Relaxed structures: amorphous Y64Nb36 oxide

A learned potential made each cell by melting and quenching, and DFT then relaxed it at 0 K.

A cell of the glass, with its volume free (Nb13O67Y23), relaxed in r2SCAN+rVV10:
103
Lattice="11.0832 0 0 0 11.0832 0 0 0 11.0832" pbc="T T T"
O 2.841 2.589 0.102
O 8.799 0.227 0.173
O 4.692 4.559 0.319
O 4.033 7.19 0.409
O 5.613 9.511 0.409
O 7.146 2.435 0.465
O 6.943 6.363 0.594
O 10.274 3.22 0.711
O 0.448 0.854 0.805
Y 4.93 2.379 0.808
Y 8.089 4.255 0.993
O 0.536 9.084 1.158
Nb 5.057 6.036 1.332
Y 0.073 6.824 1.443
Nb 1.695 10.5 1.452
Y 1.47 2.672 1.783
Y 9.376 1.337 1.896
O 3.291 9.517 1.962
O 4.991 0.611 2.073
Nb 5.709 9.975 2.142
O 9.337 8.331 2.23
O 9.545 5.559 2.263
O 6.33 4.693 2.465
Y 7.788 6.874 2.717
O 3.729 3.046 2.802
O 7.52 10.237 2.766
O 2.088 0.745 2.94
O 8.325 3.071 2.889
O 3.853 5.834 2.902
O 5.663 7.913 2.854
O 1.367 4.451 3.217
O 10.498 10.765 3.192
O 10.868 2.307 3.277
O 1.11 7.117 3.265
Y 3.086 7.936 3.413
Nb 9.237 9.591 3.842
Y 9.931 4.095 4.037
Nb 6.739 3.642 4.082
Nb 3.015 4.362 4.061
O 4.976 10.048 4.13
Y 4.084 1.153 4.152
O 6.226 1.82 4.208
O 7.739 5.452 4.449
O 7.717 8.085 4.616
Y 0.723 1.171 4.841
Nb 5.812 8.526 5.009
O 2.51 2.781 5.139
O 5.154 4.165 5.12
O 10.127 8.544 5.126
O 4.162 7.735 5.288
O 1.891 8.763 5.263
O 8.806 10.795 5.324
Y 0.574 7.015 5.391
O 8.057 3.158 5.469
O 2.843 0.102 5.647
O 2.413 5.501 5.61
O 9.876 5.694 5.791
O 10.929 2.961 6.026
Y 7.256 0.987 6.115
Nb 8.09 6.564 6.108
O 6.163 6.84 6.177
O 6.218 9.648 6.485
O 0.417 10.854 6.622
O 5.123 1.369 6.684
Nb 2.094 9.91 6.716
Y 1.588 3.885 7.036
Y 9.249 3.666 7.345
Y 5.745 3.826 7.308
Y 9.774 9.685 7.281
Y 4.062 6.821 7.351
O 7.687 5.3 7.499
O 8.307 7.934 7.464
O 0.374 7.969 7.535
O 7.426 2.489 7.829
O 3.486 3.026 7.936
O 3.161 8.822 7.898
O 7.929 10.879 8.038
O 2.529 0.359 8.31
Nb 4.194 1.25 8.288
O 10.755 5.095 8.345
O 2.172 5.814 8.318
Nb 6.606 9.434 8.462
O 4.859 5.206 8.59
O 5.623 7.837 8.779
O 5.196 10.566 8.979
Nb 0.631 6.892 9.083
O 9.874 2.321 9.175
O 1.155 3.12 9.18
O 10.643 10.227 9.245
Y 7.768 6.634 9.486
O 5.252 2.011 9.635
Y 0.79 0.862 9.658
Y 7.81 1.434 9.734
Y 3.085 4.367 9.845
O 7.812 8.861 9.835
O 8.809 4.683 10.028
Nb 10.672 3.962 10.07
O 1.754 7.832 10.135
O 10.092 7.215 10.209
Y 3.748 9.006 10.195
O 2.458 10.702 10.837
O 0.9 5.237 10.863
Y 9.653 9.413 10.988

A cell of the glass, with its volume free (Nb13O67Y23), relaxed in r2SCAN+rVV10:
103
Lattice="11.0965 0 0 0 11.0965 0 0 0 11.0965" pbc="T T T"
O 5.205 4.588 0.047
Nb 7.185 5.096 0.065
Y 9.765 10.333 0.147
Y 1.001 1.839 0.252
Y 3.543 10.13 0.347
O 8.078 0.935 0.452
O 10.144 2.973 0.643
Y 3.447 5.495 0.81
Y 6.723 8.192 0.768
Y 5.53 2.638 0.933
Y 10.88 5.001 0.854
O 2.359 7.731 0.928
O 7.605 6.327 1.496
O 10.628 0.561 1.629
O 5.758 10.126 1.618
O 2.231 0.208 1.681
O 7.346 3.762 1.662
O 8.659 9.104 1.82
O 10.589 7.01 1.864
O 4.886 7.117 1.88
Y 8.945 2.044 2.271
O 1.699 5.274 2.301
O 4.047 3.708 2.448
O 1.206 2.449 2.471
O 5.821 1.445 2.738
O 0.44 9.284 2.687
Nb 0.885 11.088 2.942
Y 1.634 7.376 3.038
Nb 9.687 8.16 3.043
O 9.886 4.572 3.231
Nb 2.31 3.623 3.29
Nb 6.314 10.796 3.313
Y 7.657 5.235 3.405
O 8.095 0.118 3.591
O 3.313 8.877 3.608
Nb 4.757 7.61 3.673
O 6.199 8.875 3.975
O 10.505 1.058 4.095
O 8.413 7.314 4.069
O 7.392 3.189 4.265
O 3.287 6.331 4.256
O 5.899 6.2 4.526
O 0.015 6.868 4.457
O 1.752 0.059 4.616
O 2.949 2.35 4.554
Y 5.132 2.538 4.582
O 10.099 9.314 4.709
O 5.313 0.181 4.944
O 1.17 4.132 4.867
Nb 10.564 5.018 5.013
Nb 9.474 11.03 5.359
O 8.595 5.146 5.564
Y 3.273 9.9 5.739
Y 0.996 1.913 5.754
O 4.292 4.156 5.841
O 10.123 3.18 5.882
O 4.559 7.993 5.938
Nb 8.152 3.221 6.043
Y 6.973 7.638 5.975
O 8.3 1.288 6.075
Nb 4.052 5.928 6.114
O 8.089 9.827 6.261
Y 10.907 8.024 6.444
O 6.257 2.618 6.51
O 10.734 0.266 6.65
O 10.994 5.823 6.789
O 1.56 9.166 6.791
Y 6.403 0.3 6.971
O 2.682 6.023 7.291
O 5.558 5.993 7.446
O 8.673 7.41 7.474
O 4.179 10.921 7.546
O 2.071 1.341 7.573
O 8.098 3.852 7.891
O 6.427 8.89 7.875
Nb 8.323 9.226 8.342
O 10.213 9.262 8.275
Y 5.787 3.763 8.368
Y 9.572 5.491 8.404
Y 0.896 10.622 8.497
O 7.98 0.059 8.61
O 5.657 1.452 8.728
Nb 3.67 1.243 8.792
O 3.624 3.158 8.78
O 10.859 3.715 8.894
Y 1.776 4.625 8.898
Y 4.781 7.672 8.89
O 2.784 8.882 9.357
Y 9.179 2.489 9.765
O 0.37 6.361 9.795
O 10.666 0.8 9.913
O 3.109 6.309 9.912
O 2.36 0.45 10.003
O 7.041 3.278 10.203
O 6.485 6.608 10.179
Nb 1.61 7.756 10.295
O 8.059 9.158 10.258
Y 6.531 11.09 10.327
O 5.256 9.175 10.429
O 8.982 5.097 10.503
O 0.496 9.25 10.576
O 4.595 0.951 10.892
O 1.751 3.992 11.053

A cell of the glass, with its volume free (Nb13O67Y23), relaxed in r2SCAN+rVV10:
103
Lattice="11.1801 0 0 0 11.1801 0 0 0 11.1801" pbc="T T T"
O 3.642 9.558 0.137
Nb 1.202 4.992 0.188
Nb 10.52 7.619 0.302
O 3.016 5.068 0.446
O 10.401 5.663 0.366
Y 3.704 7.393 0.414
O 9.408 9.197 0.459
Y 0.401 1.738 0.551
O 1.344 7.004 0.893
O 9.5 2.968 0.988
O 7.789 5.541 0.968
O 5.936 7.481 1.312
O 4.282 2.051 1.486
O 6.984 2.38 1.645
O 5.567 10.718 1.602
O 0.703 3.919 1.692
Y 3.312 11.01 1.67
O 8.017 11.178 1.769
O 5.358 4.648 2.083
O 10.354 0.861 2.329
O 10.286 7.592 2.257
Y 9.779 5.153 2.429
Nb 6.54 6.036 2.356
Nb 8.706 1.972 2.452
O 1.795 1.415 2.559
O 3.373 8.446 2.567
Y 9.657 9.847 2.556
O 0.91 9.967 2.613
Nb 5.219 2.836 2.94
Y 1.244 7.811 3.018
Nb 6.557 10.849 3.195
O 8.081 6.105 3.533
O 9.05 3.404 3.641
Y 1.571 3.509 3.719
Nb 0.744 0.485 3.89
O 5.278 1.039 3.851
O 3.695 3.298 3.905
O 0.356 5.448 3.9
O 7.842 9.486 3.906
O 7.867 1.027 4.058
O 5.687 6.842 4.05
O 5.182 9.742 4.065
Nb 4.176 8.016 4.227
O 2.775 6.645 4.376
O 6.208 3.635 4.483
O 0.26 2.097 4.648
O 10.45 10.549 4.683
O 0.434 7.834 5.131
O 2 11.092 5.173
Y 7.622 7.542 5.254
Nb 1.059 6.06 5.618
Y 7.995 3.826 5.692
O 3.317 8.856 5.668
Y 4.28 11.054 5.797
Y 8.674 0.033 5.896
O 2.172 4.398 5.863
Y 4.437 3.846 6.007
O 5.88 8.341 6.265
O 8.351 5.854 6.425
Y 0.527 9.67 6.381
O 6.6 0.023 6.738
O 4.334 1.801 6.725
O 11.074 5.248 6.833
O 8.697 2.042 6.918
O 8.301 9.095 6.904
O 4.822 5.789 7.217
O 2.024 6.827 7.228
O 6.358 3.729 7.305
Y 4.073 7.807 7.54
O 10.158 11.051 7.557
Nb 6.607 9.456 7.745
O 0.432 2.238 7.845
O 10.784 8.121 7.861
O 4.629 10.062 7.859
Y 6.117 1.751 8.137
Y 1.494 4.093 8.091
O 1.826 9.539 8.108
Y 9.482 5.896 8.276
Nb 9.946 1.852 8.476
O 3.674 3.935 8.638
Nb 5.49 4.967 8.826
Nb 1.252 7.734 8.813
O 5.982 8.017 8.83
O 9.672 3.707 9.066
O 7.436 5.449 9.26
Y 9.732 9.763 9.324
O 0.779 5.904 9.487
O 3.021 7.775 9.528
O 7.481 10.016 9.497
Y 3.223 10.578 9.553
O 7.881 1.679 9.653
O 4.929 0.892 9.891
O 9.247 7.418 9.937
O 10.417 0.774 10.049
O 5.812 3.421 10.01
O 5.083 6.126 10.236
O 1.373 3.375 10.327
O 0.426 8.741 10.342
Y 7.081 7.263 10.532
Y 3.729 2.748 10.653
Y 7.978 3.68 10.653
O 2.338 0.855 11.027
Y 6.774 0.333 11.054

A cell of the glass, with its volume free (Nb13O67Y23), relaxed in r2SCAN+rVV10:
103
Lattice="11.3227 0 0 0 11.3227 0 0 0 11.3227" pbc="T T T"
Y 7.594 4.331 0.039
O 9.81 4.963 0.002
Nb 0.327 5.267 0.183
Nb 2.42 0.542 0.286
Y 4.258 6.509 0.331
Nb 6.241 9.625 0.259
O 6.299 2.329 0.373
Y 9.112 7.262 0.457
O 3.466 4.386 0.807
Y 1.262 8.569 0.866
O 10.185 9.265 0.922
O 7.523 11.031 0.982
O 3.733 1.742 1.207
O 11.208 6.841 1.216
O 4.895 10.366 1.19
O 3.237 7.932 1.423
O 7.246 8.363 1.495
O 1.823 10.647 1.453
O 0.655 4.403 1.761
O 7.976 5.181 1.98
Y 5.96 0.753 2.318
O 5.404 6.553 2.383
Y 2.487 3.476 2.52
Y 8.759 9.705 2.658
O 9.7 1.799 2.843
O 9.106 7.4 2.839
O 1.309 1.766 2.972
Nb 7.184 6.685 3.062
O 1.199 8.268 3.097
O 6.708 2.436 3.376
Y 11.126 6.376 3.395
Y 3.592 7.743 3.544
Nb 11.125 1.039 3.677
Y 8.487 3.573 3.707
O 2.512 5.628 3.682
O 10.68 10.477 3.758
O 7.062 10.614 3.754
O 4.519 0.715 4
O 4.083 3.469 4.007
O 7.304 5.344 4.436
O 10.405 4.598 4.456
O 6.972 7.943 4.508
O 1.913 10.922 4.7
Nb 0.841 9.172 4.764
O 4.587 9.45 4.935
O 10.85 7.779 5.088
Nb 3.566 4.846 5.155
Y 5.629 2.258 5.28
O 10.894 1.679 5.427
O 4.449 6.6 5.383
O 2.3 8.252 5.447
Nb 3.658 11.125 5.38
Nb 6.78 9.839 5.532
O 7.901 2.627 5.844
O 2.151 4.159 6.072
O 8.565 9.867 6.063
Y 0.029 3.843 6.188
O 5.154 4.251 6.246
O 5.998 0.047 6.319
Y 6.693 6.321 6.279
O 3.812 1.377 6.488
O 0.269 9.85 6.521
Y 10.031 0.099 6.88
Y 3.925 8.053 7.028
O 6.16 8.629 6.983
Y 10.367 8 7.218
O 3.475 10.245 7.328
O 0.036 5.864 7.445
O 8.497 6.997 7.561
Nb 7.991 2.787 7.695
O 9.923 3.409 7.774
O 7.389 4.592 7.911
O 5.373 6.535 8.131
O 0.328 0.883 8.223
O 8.633 1.015 8.262
O 1.825 8.017 8.258
Y 4.697 0.505 8.41
O 6.247 2.21 8.373
Y 5.014 4.405 8.404
O 2.937 5.444 8.385
Y 1.482 10.347 8.434
O 10.147 9.776 8.55
Nb 1.38 6.275 8.84
Y 9.455 5.373 8.92
Y 6.974 7.88 9
O 3.952 2.569 9.646
Y 10.857 2.231 9.652
O 0.506 4.4 9.743
O 10.76 7.019 9.749
O 8.588 3.024 9.943
O 6.127 10.748 9.893
O 3.062 11.22 9.945
Y 7.638 0.991 10.337
O 7.824 6.236 10.274
O 8.339 9.05 10.397
O 0.69 9.854 10.431
Nb 10.093 10.013 10.436
O 5.495 4.674 10.635
O 9.781 0.487 10.715
O 5.467 8.107 10.666
O 1.88 6.458 10.805
O 1.104 1.725 11.202
Nb 4.556 3.076 11.276

A cell of the glass, with its volume free (Nb12O63Y22), relaxed in r2SCAN+rVV10:
97
Lattice="10.8846 0 0 0 10.8846 0 0 0 10.8846" pbc="T T T"
Y 7.419 2.6 0.182
O 6.306 4.592 0.156
O 5.994 0.862 0.787
O 7.481 7.67 0.88
O 9.952 8.909 1.028
Y 7.39 9.95 0.971
O 8.761 0.831 1.138
O 10.841 5.997 1.06
O 3.345 6.07 1.078
Nb 9.376 7.145 1.126
O 0.801 2.946 1.203
O 3.491 0.595 1.268
O 4.059 3.157 1.316
O 2.573 9.044 1.277
O 9.113 3.365 1.49
Nb 10.43 1.464 1.655
O 5.274 9.272 1.72
Nb 4.025 7.856 1.811
Nb 4.895 1.692 2.116
Y 5.282 4.789 2.076
O 6.584 2.787 2.36
O 0.465 0.001 2.528
O 5.252 6.811 2.845
O 9.086 7.213 2.991
O 7.691 9.927 3.204
Y 2.628 10.642 3.155
O 2.778 2.101 3.299
Y 1.31 3.777 3.259
Nb 8.618 3.491 3.362
O 10.141 2.044 3.52
O 7.389 5.073 3.54
Y 9.829 9.4 3.603
O 3.207 8.391 3.672
O 4.874 0.771 3.813
O 10.053 4.585 3.849
O 2.498 5.579 3.768
Y 6.872 7.897 3.906
O 4.926 3.98 4.191
O 0.571 7.981 4.393
Nb 2.214 7.118 4.749
O 7.791 2.679 4.91
Y 6.666 0.179 4.964
Y 9.853 6.427 5.09
Nb 6.356 4.712 5.222
Y 3.794 2.367 5.256
O 1.223 2.921 5.316
O 8.667 8.342 5.259
O 2.135 0.396 5.404
O 5.876 9.123 5.377
O 10.01 10.742 5.364
O 5.781 6.404 5.583
Nb 0.384 1.177 5.765
O 1.047 5.916 6.041
O 8.22 5.189 6.198
O 2.978 7.718 6.424
O 5.042 0.928 6.586
O 5.933 3.557 6.618
O 7.477 0.101 7.016
O 10.183 2.283 7.026
Y 5.138 7.972 7.065
O 9.876 7.176 7.215
O 3.164 2.954 7.29
Y 8.173 3.09 7.33
Y 1.182 3.996 7.335
Y 9.013 9.261 7.381
O 0.815 0.566 7.562
Y 3.038 0.479 7.712
Y 1.156 7.439 7.832
O 9.956 4.647 8.13
Nb 8.616 6.007 8.101
O 7.355 7.619 8.153
O 4.59 9.816 8.191
Nb 6.081 0.433 8.276
Y 4.953 3.651 8.621
O 7.159 4.856 8.553
O 4.605 6.096 8.675
O 10.86 9.001 8.696
O 6.795 2.155 8.85
O 9.164 0.095 8.897
Nb 10.463 1.328 9.025
O 1.426 5.609 9.068
O 4.437 1.426 9.283
O 1.005 2.826 9.264
O 2.347 7.867 9.646
O 9.275 2.701 9.689
O 6.544 10.175 9.724
O 2.405 10.82 9.728
O 3.326 4.208 9.999
Nb 3.203 6.143 10.012
O 8.97 6.231 10.096
Y 6.516 6.56 10.114
Y 10.666 4.448 10.35
Y 4.302 10.047 10.534
Y 0.955 9.414 10.59
Y 2.572 2.146 10.714
O 4.684 7.67 10.739
O 0.244 0.735 10.78

A cell of the glass, with its volume free (Nb13O67Y23), relaxed in r2SCAN+rVV10:
103
Lattice="11.087 0 0 0 11.087 0 0 0 11.087" pbc="T T T"
Y 0.238 0.538 0.265
O 0.31 4.965 0.337
O 9.198 3.072 0.549
O 3.2 8.969 0.609
O 9.359 6.818 0.706
O 4.827 3.901 0.791
O 6.338 0.549 0.896
Y 7.085 3.828 0.905
O 11.034 9.331 0.939
Y 4.286 10.943 1.155
O 4.383 6.854 1.39
O 1.164 7.239 1.411
O 9.296 0.521 1.582
O 7.851 9.154 1.648
O 1.921 10.921 1.789
O 3.433 1.877 1.931
O 0.397 2.26 1.876
O 2.708 4.873 1.867
Y 6.412 7.521 2.146
Nb 1.608 9.074 2.087
O 7.297 5.428 2.316
Y 0.397 4.985 2.548
Nb 4.393 3.363 2.563
Nb 9.775 1.974 2.73
O 5.276 9.626 2.679
O 6.172 2.844 2.758
Y 9.529 8.429 2.827
Nb 3.404 6.348 3.018
Y 7.104 10.873 2.981
O 9.463 3.867 3.205
O 10.113 6.389 3.426
O 2.837 8.304 3.376
O 0.428 9.241 3.526
Y 1.869 1.49 3.559
O 8.277 1.486 3.916
O 1.513 3.629 3.905
O 4.174 4.818 3.937
O 5.028 7.103 3.87
O 7.795 7.295 3.914
Nb 8.386 5.431 3.992
O 10.868 1.149 4.079
O 1.768 6.107 4.132
O 8.524 9.748 4.297
O 4.24 2.236 4.48
Y 4.574 9.211 4.824
O 5.902 0.092 4.94
O 2.897 10.937 4.854
O 6.873 4.588 4.988
Y 6.56 2.391 5.073
Y 1.353 8.17 5.339
Y 9.67 0.021 5.468
Nb 1.728 4.549 5.571
O 8.991 5.829 5.783
Y 5.163 6.022 5.839
O 2.202 2.377 6.003
Y 8.429 8.05 5.993
O 10.522 8.993 6.032
Nb 3.699 1.15 6.056
O 3.485 7.556 6.087
O 6.277 8.474 6.208
O 0.185 3.85 6.355
O 0.936 6.31 6.514
O 8.057 1.42 6.577
O 3.245 4.923 6.64
O 5.328 1.799 6.973
Y 6.489 10.585 6.975
O 4.235 10.433 7.06
O 10.65 0.636 7.437
O 8.602 10.133 7.441
O 1.725 9.098 7.464
Y 10.247 5.493 7.561
Y 0.938 2.382 7.931
O 2.81 1.068 7.997
O 5.823 5.689 8.001
Y 2.494 6.794 8.007
O 9.082 7.366 7.973
Nb 8.904 1.121 8.285
Y 10.604 9.336 8.265
O 9.703 2.835 8.603
Nb 2.813 10.257 8.599
O 0.896 4.524 8.915
O 7.099 0.53 9.019
O 3.66 8.463 9.074
Y 5.095 1.629 9.172
O 3.885 3.483 9.327
O 0.572 7.361 9.383
Nb 5.354 4.779 9.523
O 9.228 5.178 9.617
O 1.248 10.512 9.626
O 6.509 3.305 9.746
Y 8.013 7.05 9.804
O 9.618 0.32 9.904
O 3.649 6.033 9.987
O 4.069 10.983 10.03
O 9.434 8.737 10.167
O 0.774 2.422 10.277
Nb 10.33 3.824 10.337
Nb 4.316 7.792 10.746
O 6.071 8.451 10.714
Y 2.36 4.204 10.764
O 6.391 5.787 10.778
Y 7.898 10.486 10.959
Nb 10.857 7.592 11.067
